Relaxed structures from a DFT study of an adlayer of CN on Al/Rh-terminated RhAl(110)

They can include metastable forms and reference structures, such as a clean host or a free molecule. Learned potentials proposed many of the starting structures, and made any amorphous part.

A slab (Al32CNRh32), relaxed in rev-vdW-DF2 with the first 32 atoms held:
66
Lattice="10.3569 0 0 -3.4523 9.7646 0 0 0 25" pbc="T T F"
Rh 0.863 1.221 6
Al 3.452 1.221 6
Rh 6.042 1.221 6
Al 8.631 1.221 6
Al 0 3.662 6
Rh 2.589 3.662 6
Al 5.178 3.662 6
Rh 7.768 3.662 6
Rh -0.863 6.103 6
Al 1.726 6.103 6
Rh 4.315 6.103 6
Al 6.905 6.103 6
Al -1.726 8.544 6
Rh 0.863 8.544 6
Al 3.452 8.544 6
Rh 6.042 8.544 6
Al 0 0 8.114
Rh 2.589 0 8.114
Al 5.178 0 8.114
Rh 7.768 0 8.114
Rh -0.863 2.441 8.114
Al 1.726 2.441 8.114
Rh 4.315 2.441 8.114
Al 6.905 2.441 8.114
Al -1.726 4.882 8.114
Rh 0.863 4.882 8.114
Al 3.452 4.882 8.114
Rh 6.042 4.882 8.114
Rh -2.589 7.324 8.114
Al 0 7.324 8.114
Rh 2.589 7.324 8.114
Al 5.179 7.324 8.114
Rh 0.867 1.236 10.217
Al 3.462 1.216 10.239
Rh 6.053 1.214 10.183
Rh 2.566 3.666 10.214
Al 5.173 3.659 10.232
Rh 7.769 3.659 10.195
Rh -0.848 6.106 10.19
Al 1.73 6.11 10.241
Rh 4.307 6.104 10.184
Al 6.897 6.107 10.241
Al -1.73 8.543 10.227
Rh 0.87 8.541 10.181
Al 3.452 8.545 10.246
Rh 6.03 8.552 10.179
Al 8.634 1.226 10.264
Al -0.004 3.659 10.251
Rh 4.328 2.446 12.231
Rh 6.006 4.883 12.244
Rh 7.744 7.344 12.237
Rh -0.86 9.73 12.23
Rh 9.446 2.508 12.289
Rh 0.743 4.906 12.328
Rh 2.581 7.32 12.25
Rh 4.313 9.761 12.262
Al 5.169 0.006 12.424
Al 10.35 0.005 12.404
Al 6.893 2.443 12.445
Al 3.417 4.865 12.417
Al 8.538 4.943 12.417
Al 5.169 7.317 12.431
Al 1.827 2.329 12.535
Al -0.023 7.337 12.456
C 0.646 3.701 13.872
N 0.717 2.605 14.374

A slab (Al32CNRh32), relaxed in rev-vdW-DF2 with the first 32 atoms held:
66
Lattice="10.3569 0 0 -3.4523 9.7646 0 0 0 25" pbc="T T F"
Rh 0.863 1.221 6
Al 3.452 1.221 6
Rh 6.042 1.221 6
Al 8.631 1.221 6
Al 0 3.662 6
Rh 2.589 3.662 6
Al 5.178 3.662 6
Rh 7.768 3.662 6
Rh -0.863 6.103 6
Al 1.726 6.103 6
Rh 4.315 6.103 6
Al 6.905 6.103 6
Al -1.726 8.544 6
Rh 0.863 8.544 6
Al 3.452 8.544 6
Rh 6.042 8.544 6
Al 0 0 8.114
Rh 2.589 0 8.114
Al 5.178 0 8.114
Rh 7.768 0 8.114
Rh -0.863 2.441 8.114
Al 1.726 2.441 8.114
Rh 4.315 2.441 8.114
Al 6.905 2.441 8.114
Al -1.726 4.882 8.114
Rh 0.863 4.882 8.114
Al 3.452 4.882 8.114
Rh 6.042 4.882 8.114
Rh -2.589 7.324 8.114
Al 0 7.324 8.114
Rh 2.589 7.324 8.114
Al 5.179 7.324 8.114
Rh 0.853 1.229 10.183
Al 3.451 1.214 10.232
Rh 6.045 1.213 10.184
Al 8.632 1.22 10.246
Rh 2.586 3.662 10.195
Al 5.185 3.656 10.241
Rh 7.778 3.654 10.178
Rh -0.85 6.112 10.217
Rh 4.313 6.117 10.19
Al 6.905 6.099 10.228
Rh 0.875 8.524 10.213
Rh 6.037 8.55 10.181
Al -1.734 8.552 10.239
Al 3.458 8.55 10.241
Al 0.004 3.667 10.264
Al 1.725 6.099 10.251
Rh 2.59 0.013 12.232
Rh 4.328 2.408 12.244
Rh 6.069 4.867 12.237
Rh 7.735 7.315 12.23
Rh 9.491 2.438 12.262
Rh 0.942 4.86 12.289
Rh 2.651 7.218 12.327
Rh 4.315 9.756 12.25
Al 1.732 2.431 12.446
Al 6.901 2.43 12.431
Al 3.54 4.815 12.416
Al -1.719 4.877 12.404
Al 1.721 9.726 12.418
Al -3.443 9.758 12.424
Al 5.199 7.307 12.456
Al -0.138 7.381 12.536
C 1.548 6.723 13.873
N 0.489 6.426 14.372

A slab (Al32CNRh32), relaxed in rev-vdW-DF2 with the first 32 atoms held:
66
Lattice="10.3569 0 0 -3.4523 9.7646 0 0 0 25" pbc="T T F"
Rh 0.863 1.221 6
Al 3.452 1.221 6
Rh 6.042 1.221 6
Al 8.631 1.221 6
Al 0 3.662 6
Rh 2.589 3.662 6
Al 5.178 3.662 6
Rh 7.768 3.662 6
Rh -0.863 6.103 6
Al 1.726 6.103 6
Rh 4.315 6.103 6
Al 6.905 6.103 6
Al -1.726 8.544 6
Rh 0.863 8.544 6
Al 3.452 8.544 6
Rh 6.042 8.544 6
Al 0 0 8.114
Rh 2.589 0 8.114
Al 5.178 0 8.114
Rh 7.768 0 8.114
Rh -0.863 2.441 8.114
Al 1.726 2.441 8.114
Rh 4.315 2.441 8.114
Al 6.905 2.441 8.114
Al -1.726 4.882 8.114
Rh 0.863 4.882 8.114
Al 3.452 4.882 8.114
Rh 6.042 4.882 8.114
Rh -2.589 7.324 8.114
Al 0 7.324 8.114
Rh 2.589 7.324 8.114
Al 5.179 7.324 8.114
Rh 0.861 1.218 10.198
Al 3.461 1.225 10.239
Rh 6.04 1.225 10.186
Al 8.631 1.22 10.25
Al 0.001 3.662 10.24
Rh 2.597 3.659 10.183
Al 5.18 3.661 10.244
Rh 7.764 3.662 10.186
Rh -0.863 6.109 10.204
Al 1.728 6.102 10.245
Rh 4.321 6.096 10.183
Al 6.903 6.093 10.239
Al -1.728 8.546 10.212
Rh 0.858 8.542 10.205
Al 3.453 8.544 10.239
Rh 6.044 8.546 10.199
Rh 0.87 4.876 12.245
Rh 2.597 7.32 12.246
Rh -2.578 7.355 12.229
Rh -0.889 9.744 12.229
Rh -0.862 2.445 12.251
Rh 4.317 2.441 12.252
Rh 6.042 4.881 12.252
Rh 4.313 9.762 12.252
Al 1.716 2.448 12.415
Al 6.913 2.435 12.425
Al -1.711 4.884 12.422
Al 3.448 4.886 12.425
Al 5.168 7.331 12.415
Al 1.73 9.75 12.422
Al 10.286 0.051 12.614
Al 0.087 7.262 12.608
C -1.269 8.22 13.852
N -2.265 8.924 14.029

A slab (Al32CNRh32), relaxed in rev-vdW-DF2 with the first 32 atoms held:
66
Lattice="10.3569 0 0 -3.4523 9.7646 0 0 0 25" pbc="T T F"
Rh 0.863 1.221 6
Al 3.452 1.221 6
Rh 6.042 1.221 6
Al 8.631 1.221 6
Al 0 3.662 6
Rh 2.589 3.662 6
Al 5.178 3.662 6
Rh 7.768 3.662 6
Rh -0.863 6.103 6
Al 1.726 6.103 6
Rh 4.315 6.103 6
Al 6.905 6.103 6
Al -1.726 8.544 6
Rh 0.863 8.544 6
Al 3.452 8.544 6
Rh 6.042 8.544 6
Al 0 0 8.114
Rh 2.589 0 8.114
Al 5.178 0 8.114
Rh 7.768 0 8.114
Rh -0.863 2.441 8.114
Al 1.726 2.441 8.114
Rh 4.315 2.441 8.114
Al 6.905 2.441 8.114
Al -1.726 4.882 8.114
Rh 0.863 4.882 8.114
Al 3.452 4.882 8.114
Rh 6.042 4.882 8.114
Rh -2.589 7.324 8.114
Al 0 7.324 8.114
Rh 2.589 7.324 8.114
Al 5.179 7.324 8.114
Rh 0.86 1.221 10.195
Al 3.458 1.215 10.241
Rh 6.052 1.213 10.179
Rh 2.587 3.676 10.19
Al 5.179 3.658 10.228
Rh 7.781 3.671 10.217
Rh -0.852 6.083 10.213
Al 1.731 6.109 10.242
Rh 4.31 6.109 10.181
Al 6.897 6.111 10.239
Al -1.727 8.538 10.232
Rh 0.867 8.537 10.184
Al 3.453 8.544 10.246
Rh 6.032 8.553 10.183
Al 8.635 1.226 10.264
Al -0.002 3.658 10.251
Rh 4.342 2.426 12.237
Rh 6.009 4.874 12.23
Rh -2.589 7.337 12.231
Rh -0.851 9.732 12.244
Rh -0.787 2.42 12.288
Rh 0.923 4.777 12.327
Rh 2.589 7.315 12.251
Rh 4.312 9.761 12.262
Al 1.813 2.375 12.416
Al 6.91 2.436 12.404
Al -0.005 7.286 12.418
Al 5.187 7.317 12.424
Al -3.448 9.754 12.446
Al 1.723 9.754 12.431
Al 3.472 4.866 12.455
Al 8.493 4.94 12.538
C -0.177 4.292 13.876
N -1.235 3.998 14.38

A slab (Al32C3N3Rh32), relaxed in rev-vdW-DF2 with the first 32 atoms held:
70
Lattice="10.3569 0 0 -3.4523 9.7646 0 0 0 25" pbc="T T F"
Rh 0.863 1.221 6
Al 3.452 1.221 6
Rh 6.042 1.221 6
Al 8.631 1.221 6
Al 0 3.662 6
Rh 2.589 3.662 6
Al 5.178 3.662 6
Rh 7.768 3.662 6
Rh -0.863 6.103 6
Al 1.726 6.103 6
Rh 4.315 6.103 6
Al 6.905 6.103 6
Al -1.726 8.544 6
Rh 0.863 8.544 6
Al 3.452 8.544 6
Rh 6.042 8.544 6
Al 0 0 8.114
Rh 2.589 0 8.114
Al 5.178 0 8.114
Rh 7.768 0 8.114
Rh -0.863 2.441 8.114
Al 1.726 2.441 8.114
Rh 4.315 2.441 8.114
Al 6.905 2.441 8.114
Al -1.726 4.882 8.114
Rh 0.863 4.882 8.114
Al 3.452 4.882 8.114
Rh 6.042 4.882 8.114
Rh -2.589 7.324 8.114
Al 0 7.324 8.114
Rh 2.589 7.324 8.114
Al 5.179 7.324 8.114
Rh 0.866 1.226 10.202
Al 3.456 1.221 10.248
Rh 6.056 1.222 10.191
Al 8.638 1.231 10.246
Al -0.003 3.656 10.226
Rh 2.565 3.673 10.245
Al 5.162 3.657 10.224
Rh 7.764 3.678 10.187
Rh -0.835 6.098 10.174
Al 1.727 6.124 10.247
Al 6.92 6.113 10.223
Al -1.729 8.538 10.206
Rh 0.872 8.544 10.181
Al 3.45 8.535 10.235
Rh 6.011 8.547 10.202
Rh 4.327 6.093 10.256
Rh 9.473 2.479 12.248
Rh -2.577 7.348 12.207
Rh -0.888 9.711 12.224
Rh 7.655 0.002 12.318
Rh 4.362 2.438 12.259
Rh 6.095 4.766 12.303
Rh 0.712 4.901 12.313
Rh 2.546 7.39 12.267
Al 5.089 0.043 12.414
Al 6.958 2.396 12.421
Al 3.248 4.928 12.43
Al 8.574 4.939 12.414
Al 6.867 9.739 12.392
Al 1.788 2.283 12.5
Al 5.291 7.187 12.484
Al -0.012 7.332 12.469
C 4.941 4.318 13.822
C 0.724 3.712 13.881
C 4.185 8.571 13.88
N 3.838 4.058 14.24
N 4.299 7.457 14.325
N 0.859 2.621 14.37

A slab (Al32C3N3Rh32), relaxed in rev-vdW-DF2 with the first 32 atoms held:
70
Lattice="10.3569 0 0 -3.4523 9.7646 0 0 0 25" pbc="T T F"
Rh 0.863 1.221 6
Al 3.452 1.221 6
Rh 6.042 1.221 6
Al 8.631 1.221 6
Al 0 3.662 6
Rh 2.589 3.662 6
Al 5.178 3.662 6
Rh 7.768 3.662 6
Rh -0.863 6.103 6
Al 1.726 6.103 6
Rh 4.315 6.103 6
Al 6.905 6.103 6
Al -1.726 8.544 6
Rh 0.863 8.544 6
Al 3.452 8.544 6
Rh 6.042 8.544 6
Al 0 0 8.114
Rh 2.589 0 8.114
Al 5.178 0 8.114
Rh 7.768 0 8.114
Rh -0.863 2.441 8.114
Al 1.726 2.441 8.114
Rh 4.315 2.441 8.114
Al 6.905 2.441 8.114
Al -1.726 4.882 8.114
Rh 0.863 4.882 8.114
Al 3.452 4.882 8.114
Rh 6.042 4.882 8.114
Rh -2.589 7.324 8.114
Al 0 7.324 8.114
Rh 2.589 7.324 8.114
Al 5.179 7.324 8.114
Al 3.443 1.223 10.233
Rh 6.04 1.221 10.191
Al 8.635 1.221 10.221
Rh 2.582 3.648 10.209
Al 0.004 3.675 10.228
Al 5.167 3.654 10.249
Rh 7.772 3.679 10.21
Rh -0.87 6.094 10.193
Al 1.734 6.119 10.207
Rh 4.332 6.084 10.175
Al 6.907 6.092 10.227
Al -1.727 8.525 10.238
Al 3.451 8.547 10.246
Rh 0.842 8.555 10.18
Rh 6.046 8.553 10.217
Rh 0.867 1.218 10.252
Rh 0.889 4.951 12.21
Rh 2.589 7.321 12.226
Rh 7.749 7.279 12.226
Rh 7.746 0.071 12.26
Rh 4.323 2.397 12.25
Rh 9.384 2.46 12.283
Rh 5.964 4.988 12.329
Rh -0.746 9.735 12.311
Al 6.834 2.525 12.37
Al 3.44 4.906 12.437
Al 0.023 7.332 12.438
Al 5.11 7.372 12.381
Al 1.79 9.717 12.429
Al 1.606 2.586 12.493
Al -3.324 9.643 12.47
Al -1.586 4.864 12.624
C 9.442 1.285 13.848
C 2.566 1.121 13.89
C 7.022 5.212 13.974
N 9.608 0.208 14.361
N 2.369 2.188 14.407
N 8.065 5.363 14.545

A slab (Al32C3N3Rh32), relaxed in rev-vdW-DF2 with the first 32 atoms held:
70
Lattice="10.3569 0 0 -3.4523 9.7646 0 0 0 25" pbc="T T F"
Rh 0.863 1.221 6
Al 3.452 1.221 6
Rh 6.042 1.221 6
Al 8.631 1.221 6
Al 0 3.662 6
Rh 2.589 3.662 6
Al 5.178 3.662 6
Rh 7.768 3.662 6
Rh -0.863 6.103 6
Al 1.726 6.103 6
Rh 4.315 6.103 6
Al 6.905 6.103 6
Al -1.726 8.544 6
Rh 0.863 8.544 6
Al 3.452 8.544 6
Rh 6.042 8.544 6
Al 0 0 8.114
Rh 2.589 0 8.114
Al 5.178 0 8.114
Rh 7.768 0 8.114
Rh -0.863 2.441 8.114
Al 1.726 2.441 8.114
Rh 4.315 2.441 8.114
Al 6.905 2.441 8.114
Al -1.726 4.882 8.114
Rh 0.863 4.882 8.114
Al 3.452 4.882 8.114
Rh 6.042 4.882 8.114
Rh -2.589 7.324 8.114
Al 0 7.324 8.114
Rh 2.589 7.324 8.114
Al 5.179 7.324 8.114
Rh 0.885 1.21 10.247
Al 3.456 1.227 10.229
Rh 6.044 1.21 10.189
Al 8.642 1.223 10.224
Al -0.002 3.662 10.248
Rh 2.59 3.651 10.201
Rh 7.773 3.673 10.221
Rh -0.89 6.105 10.2
Al 1.72 6.104 10.208
Rh 4.322 6.101 10.178
Al 6.899 6.096 10.227
Al -1.72 8.536 10.235
Rh 0.843 8.544 10.18
Al 3.443 8.536 10.227
Rh 6.051 8.562 10.209
Al 5.175 3.664 10.265
Rh 0.874 4.938 12.216
Rh 2.575 7.305 12.223
Rh 7.715 0.102 12.311
Rh 4.339 2.389 12.268
Rh 9.44 2.423 12.255
Rh 5.987 4.956 12.274
Rh 7.656 7.306 12.293
Rh -0.723 9.743 12.308
Al 6.838 2.509 12.383
Al 3.452 4.891 12.417
Al -0.021 7.299 12.43
Al 5.102 7.406 12.37
Al 1.779 9.708 12.423
Al 1.648 2.592 12.472
Al -3.28 9.725 12.478
Al -1.622 4.791 12.557
C 8.841 0.547 13.861
C 2.759 1.192 13.863
C 7.593 6.164 13.902
N 9.931 0.807 14.307
N 2.648 2.302 14.323
N 7.679 5.078 14.417

A slab (Al32C4N4Rh32), relaxed in rev-vdW-DF2 with the first 32 atoms held:
72
Lattice="10.3569 0 0 -3.4523 9.7646 0 0 0 25" pbc="T T F"
Rh 0.863 1.221 6
Al 3.452 1.221 6
Rh 6.042 1.221 6
Al 8.631 1.221 6
Al 0 3.662 6
Rh 2.589 3.662 6
Al 5.178 3.662 6
Rh 7.768 3.662 6
Rh -0.863 6.103 6
Al 1.726 6.103 6
Rh 4.315 6.103 6
Al 6.905 6.103 6
Al -1.726 8.544 6
Rh 0.863 8.544 6
Al 3.452 8.544 6
Rh 6.042 8.544 6
Al 0 0 8.114
Rh 2.589 0 8.114
Al 5.178 0 8.114
Rh 7.768 0 8.114
Rh -0.863 2.441 8.114
Al 1.726 2.441 8.114
Rh 4.315 2.441 8.114
Al 6.905 2.441 8.114
Al -1.726 4.882 8.114
Rh 0.863 4.882 8.114
Al 3.452 4.882 8.114
Rh 6.042 4.882 8.114
Rh -2.589 7.324 8.114
Al 0 7.324 8.114
Rh 2.589 7.324 8.114
Al 5.179 7.324 8.114
Rh 0.869 1.225 10.206
Rh 6.056 1.22 10.187
Al 8.633 1.234 10.237
Al -0.005 3.662 10.212
Rh 2.571 3.669 10.239
Al 5.162 3.653 10.221
Rh 7.762 3.678 10.181
Rh -0.849 6.121 10.198
Al 1.731 6.119 10.239
Rh 4.33 6.087 10.244
Al 6.91 6.105 10.225
Al -1.722 8.543 10.209
Rh 0.861 8.539 10.203
Al 3.457 8.538 10.219
Rh 6.027 8.53 10.201
Al 3.456 1.219 10.256
Rh 9.466 2.497 12.241
Rh 2.592 7.379 12.237
Rh -0.919 9.732 12.243
Rh 7.657 0.009 12.314
Al 10.254 0.034 12.338
Rh 4.369 2.436 12.261
Rh 6.094 4.76 12.295
Rh 0.725 4.887 12.293
Rh -2.626 7.431 12.284
Al 5.107 0.044 12.376
Al 6.957 2.399 12.425
Al 3.263 4.918 12.43
Al 8.577 4.964 12.37
Al 1.795 2.314 12.491
Al 5.256 7.177 12.508
Al 0.121 7.293 12.586
C 4.954 4.323 13.844
C 0.716 3.709 13.87
C -1.589 7.811 13.924
C 4.239 8.613 13.909
N 3.848 4.042 14.239
N 0.836 2.619 14.367
N 4.396 7.523 14.39
N -0.539 8.038 14.464

A slab (Al32C4N4Rh32), relaxed in rev-vdW-DF2 with the first 32 atoms held:
72
Lattice="10.3569 0 0 -3.4523 9.7646 0 0 0 25" pbc="T T F"
Rh 0.863 1.221 6
Al 3.452 1.221 6
Rh 6.042 1.221 6
Al 8.631 1.221 6
Al 0 3.662 6
Rh 2.589 3.662 6
Al 5.178 3.662 6
Rh 7.768 3.662 6
Rh -0.863 6.103 6
Al 1.726 6.103 6
Rh 4.315 6.103 6
Al 6.905 6.103 6
Al -1.726 8.544 6
Rh 0.863 8.544 6
Al 3.452 8.544 6
Rh 6.042 8.544 6
Al 0 0 8.114
Rh 2.589 0 8.114
Al 5.178 0 8.114
Rh 7.768 0 8.114
Rh -0.863 2.441 8.114
Al 1.726 2.441 8.114
Rh 4.315 2.441 8.114
Al 6.905 2.441 8.114
Al -1.726 4.882 8.114
Rh 0.863 4.882 8.114
Al 3.452 4.882 8.114
Rh 6.042 4.882 8.114
Rh -2.589 7.324 8.114
Al 0 7.324 8.114
Rh 2.589 7.324 8.114
Al 5.179 7.324 8.114
Rh 0.853 1.234 10.183
Al 3.444 1.198 10.211
Rh 6.023 1.237 10.227
Al 8.62 1.228 10.218
Rh 7.761 3.647 10.209
Al 0.007 3.67 10.236
Rh 2.616 3.667 10.207
Al 5.179 3.665 10.226
Rh -0.868 6.106 10.182
Al 1.733 6.091 10.213
Rh 4.316 6.109 10.235
Al 6.901 6.106 10.216
Rh 0.888 8.541 10.205
Rh 6.042 8.534 10.212
Al 3.46 8.561 10.234
Al -1.724 8.543 10.255
Rh 7.791 0.04 12.22
Rh 0.845 4.92 12.232
Rh 2.551 0.035 12.253
Rh -0.811 2.338 12.319
Rh 4.199 2.396 12.282
Rh 6.142 4.887 12.276
Rh -2.562 7.248 12.265
Rh 2.495 7.301 12.289
Al 1.673 2.474 12.39
Al -1.666 4.799 12.371
Al -0.06 7.354 12.384
Al -3.403 9.71 12.38
Al 6.743 2.471 12.537
Al 3.556 4.779 12.52
Al 5.062 7.442 12.466
Al 1.778 9.656 12.502
C 4.124 1.252 13.898
C 8.45 2.063 13.936
C 6.131 6.059 13.859
C 2.635 6.22 13.926
N 5.998 7.154 14.347
N 4.196 0.158 14.392
N 7.381 1.904 14.455
N 2.84 5.178 14.481

A slab (Al32C4N4Rh32), relaxed in rev-vdW-DF2 with the first 32 atoms held:
72
Lattice="10.3569 0 0 -3.4523 9.7646 0 0 0 25" pbc="T T F"
Rh 0.863 1.221 6
Al 3.452 1.221 6
Rh 6.042 1.221 6
Al 8.631 1.221 6
Al 0 3.662 6
Rh 2.589 3.662 6
Al 5.178 3.662 6
Rh 7.768 3.662 6
Rh -0.863 6.103 6
Al 1.726 6.103 6
Rh 4.315 6.103 6
Al 6.905 6.103 6
Al -1.726 8.544 6
Rh 0.863 8.544 6
Al 3.452 8.544 6
Rh 6.042 8.544 6
Al 0 0 8.114
Rh 2.589 0 8.114
Al 5.178 0 8.114
Rh 7.768 0 8.114
Rh -0.863 2.441 8.114
Al 1.726 2.441 8.114
Rh 4.315 2.441 8.114
Al 6.905 2.441 8.114
Al -1.726 4.882 8.114
Rh 0.863 4.882 8.114
Al 3.452 4.882 8.114
Rh 6.042 4.882 8.114
Rh -2.589 7.324 8.114
Al 0 7.324 8.114
Rh 2.589 7.324 8.114
Al 5.179 7.324 8.114
Rh 0.857 1.216 10.205
Al 3.456 1.226 10.216
Rh 6.031 1.206 10.2
Al 8.627 1.216 10.216
Al -0.009 3.653 10.241
Rh 2.6 3.677 10.2
Al 5.184 3.674 10.241
Rh 7.77 3.669 10.205
Rh -0.874 6.088 10.2
Al 1.722 6.098 10.216
Rh 4.31 6.098 10.205
Al 6.908 6.108 10.216
Al 3.443 8.535 10.241
Al -1.721 8.556 10.241
Rh 0.866 8.551 10.205
Rh 6.052 8.559 10.2
Rh 2.592 0.059 12.234
Rh 9.439 2.419 12.234
Rh 6.044 4.942 12.234
Rh 2.534 7.301 12.234
Rh 7.715 0.102 12.3
Al 1.658 2.522 12.336
Rh 4.202 2.457 12.3
Al 6.806 2.478 12.336
Rh 0.811 4.984 12.3
Rh 7.655 7.339 12.3
Al -0.099 7.361 12.336
Al 5.11 7.404 12.336
Al -1.664 4.78 12.598
Al 3.569 4.858 12.597
Al -3.336 9.741 12.597
Al 1.788 9.663 12.598
C 8.759 0.41 13.942
C 4.257 1.37 13.942
C 1.855 5.295 13.941
C 7.709 6.252 13.942
N 4.42 0.32 14.5
N 9.803 0.605 14.501
N 7.872 5.202 14.499
N 2.899 5.492 14.499

A slab (Al32C6N6Rh32), relaxed in rev-vdW-DF2 with the first 32 atoms held:
76
Lattice="10.3569 0 0 -3.4523 9.7646 0 0 0 25" pbc="T T F"
Rh 0.863 1.221 6
Al 3.452 1.221 6
Rh 6.042 1.221 6
Al 8.631 1.221 6
Al 0 3.662 6
Rh 2.589 3.662 6
Al 5.178 3.662 6
Rh 7.768 3.662 6
Rh -0.863 6.103 6
Al 1.726 6.103 6
Rh 4.315 6.103 6
Al 6.905 6.103 6
Al -1.726 8.544 6
Rh 0.863 8.544 6
Al 3.452 8.544 6
Rh 6.042 8.544 6
Al 0 0 8.114
Rh 2.589 0 8.114
Al 5.178 0 8.114
Rh 7.768 0 8.114
Rh -0.863 2.441 8.114
Al 1.726 2.441 8.114
Rh 4.315 2.441 8.114
Al 6.905 2.441 8.114
Al -1.726 4.882 8.114
Rh 0.863 4.882 8.114
Al 3.452 4.882 8.114
Rh 6.042 4.882 8.114
Rh -2.589 7.324 8.114
Al 0 7.324 8.114
Rh 2.589 7.324 8.114
Al 5.179 7.324 8.114
Rh 0.873 1.216 10.174
Al 3.457 1.23 10.227
Rh 6.056 1.206 10.238
Al 8.623 1.224 10.2
Al 5.167 3.65 10.234
Al -0.006 3.665 10.164
Rh 2.589 3.669 10.206
Rh 7.743 3.672 10.223
Rh -0.881 6.127 10.21
Al 1.729 6.11 10.205
Rh 4.323 6.103 10.23
Al 6.891 6.108 10.217
Al 3.456 8.533 10.232
Rh 6.038 8.531 10.206
Al -1.72 8.553 10.226
Rh 0.859 8.559 10.237
Rh 0.811 4.868 12.133
Rh -0.85 2.459 12.151
Rh 4.257 2.462 12.218
Rh 7.718 0.019 12.287
Al 10.313 0.035 12.347
Rh 2.49 0.148 12.29
Rh 5.951 4.911 12.286
Rh 2.479 7.329 12.27
Rh 7.704 7.4 12.269
Al 8.542 4.939 12.415
Al 0.012 7.362 12.549
Al 6.943 2.368 12.574
Al 1.695 2.485 12.578
Al 3.451 4.824 12.588
Al 1.791 9.743 12.601
Al 5.183 7.274 12.699
C -0.55 4.031 13.778
C 3.539 0.326 13.96
N 0.428 3.329 14.007
C 6.345 3.966 13.975
C 2.706 6.344 13.982
C -1.66 7.207 13.97
C 4.769 8.994 14.031
N 4.583 0.422 14.534
N 6.675 2.987 14.571
N 2.975 5.353 14.586
N -0.648 7.143 14.595
N 5.145 8.082 14.697

A slab (Al32C6N6Rh32), relaxed in rev-vdW-DF2 with the first 32 atoms held:
76
Lattice="10.3569 0 0 -3.4523 9.7646 0 0 0 25" pbc="T T F"
Rh 0.863 1.221 6
Al 3.452 1.221 6
Rh 6.042 1.221 6
Al 8.631 1.221 6
Al 0 3.662 6
Rh 2.589 3.662 6
Al 5.178 3.662 6
Rh 7.768 3.662 6
Rh -0.863 6.103 6
Al 1.726 6.103 6
Rh 4.315 6.103 6
Al 6.905 6.103 6
Al -1.726 8.544 6
Rh 0.863 8.544 6
Al 3.452 8.544 6
Rh 6.042 8.544 6
Al 0 0 8.114
Rh 2.589 0 8.114
Al 5.178 0 8.114
Rh 7.768 0 8.114
Rh -0.863 2.441 8.114
Al 1.726 2.441 8.114
Rh 4.315 2.441 8.114
Al 6.905 2.441 8.114
Al -1.726 4.882 8.114
Rh 0.863 4.882 8.114
Al 3.452 4.882 8.114
Rh 6.042 4.882 8.114
Rh -2.589 7.324 8.114
Al 0 7.324 8.114
Rh 2.589 7.324 8.114
Al 5.179 7.324 8.114
Rh 0.871 1.201 10.196
Al 3.455 1.234 10.221
Rh 6.051 1.203 10.239
Al 8.632 1.213 10.204
Al 5.169 3.65 10.236
Al -0.001 3.66 10.168
Rh 2.59 3.671 10.204
Rh 7.743 3.671 10.217
Rh -0.882 6.126 10.218
Al 1.726 6.115 10.207
Rh 4.314 6.095 10.203
Al 6.895 6.107 10.207
Al 3.447 8.542 10.222
Rh 6.046 8.541 10.206
Al -1.725 8.553 10.243
Rh 0.861 8.556 10.242
Rh -0.856 2.459 12.137
Rh 0.828 4.877 12.137
Rh 4.256 2.471 12.218
Rh 2.518 0.146 12.289
Rh 7.756 0.057 12.29
Rh 5.946 4.922 12.276
Rh 2.503 7.332 12.285
Rh 7.69 7.394 12.284
Al 8.548 4.935 12.412
Al 5.137 7.342 12.355
Al 6.923 2.396 12.533
Al 1.699 2.486 12.567
Al 3.452 4.83 12.627
Al 0.02 7.368 12.556
Al 1.831 9.739 12.613
Al 0.053 0.022 12.686
C -0.543 4.032 13.771
C 8.689 0.077 14.042
C 3.57 0.319 13.954
N 0.446 3.342 13.991
C 6.342 3.97 13.963
C 2.801 6.408 14.014
C -1.662 7.195 13.978
N 4.609 0.418 14.535
N 6.676 2.985 14.546
N 3.081 5.423 14.624
N -0.642 7.144 14.59
N 9.696 0.138 14.675

A slab (Al32C6N6Rh32), relaxed in rev-vdW-DF2 with the first 32 atoms held:
76
Lattice="10.3569 0 0 -3.4523 9.7646 0 0 0 25" pbc="T T F"
Rh 0.863 1.221 6
Al 3.452 1.221 6
Rh 6.042 1.221 6
Al 8.631 1.221 6
Al 0 3.662 6
Rh 2.589 3.662 6
Al 5.178 3.662 6
Rh 7.768 3.662 6
Rh -0.863 6.103 6
Al 1.726 6.103 6
Rh 4.315 6.103 6
Al 6.905 6.103 6
Al -1.726 8.544 6
Rh 0.863 8.544 6
Al 3.452 8.544 6
Rh 6.042 8.544 6
Al 0 0 8.114
Rh 2.589 0 8.114
Al 5.178 0 8.114
Rh 7.768 0 8.114
Rh -0.863 2.441 8.114
Al 1.726 2.441 8.114
Rh 4.315 2.441 8.114
Al 6.905 2.441 8.114
Al -1.726 4.882 8.114
Rh 0.863 4.882 8.114
Al 3.452 4.882 8.114
Rh 6.042 4.882 8.114
Rh -2.589 7.324 8.114
Al 0 7.324 8.114
Rh 2.589 7.324 8.114
Al 5.179 7.324 8.114
Rh 0.873 1.202 10.199
Al 3.462 1.232 10.224
Rh 6.047 1.204 10.235
Al 8.638 1.215 10.201
Al 5.172 3.649 10.218
Al -0.006 3.664 10.165
Rh 2.578 3.66 10.176
Rh 7.743 3.671 10.211
Rh -0.881 6.124 10.227
Al 1.717 6.119 10.202
Rh 4.325 6.108 10.2
Al 6.893 6.112 10.218
Rh 0.861 8.548 10.242
Al 3.462 8.538 10.231
Rh 6.045 8.532 10.233
Al -1.724 8.555 10.242
Rh -0.851 2.482 12.133
Rh 4.247 2.502 12.215
Rh 0.847 4.87 12.154
Rh 7.759 0.081 12.272
Rh 2.535 0.153 12.288
Al 3.409 4.916 12.329
Rh 5.938 4.911 12.266
Rh 2.538 7.376 12.281
Rh 7.705 7.393 12.294
Al 8.542 4.938 12.412
Al 6.926 2.405 12.528
Al 0.065 0.026 12.639
Al 5.274 0.004 12.593
Al 1.702 2.49 12.573
Al 0.065 7.351 12.588
Al 5.221 7.323 12.719
C -0.54 4.046 13.777
C 8.727 0.201 14.006
C 3.582 0.349 13.954
N 0.454 3.367 14.011
C 6.323 3.965 13.958
C -1.642 7.212 13.984
C 3.44 7.16 14.029
N 4.625 0.463 14.527
N 9.738 0.281 14.631
N 6.671 2.992 14.553
N -0.621 7.165 14.595
N 4.424 7.104 14.697
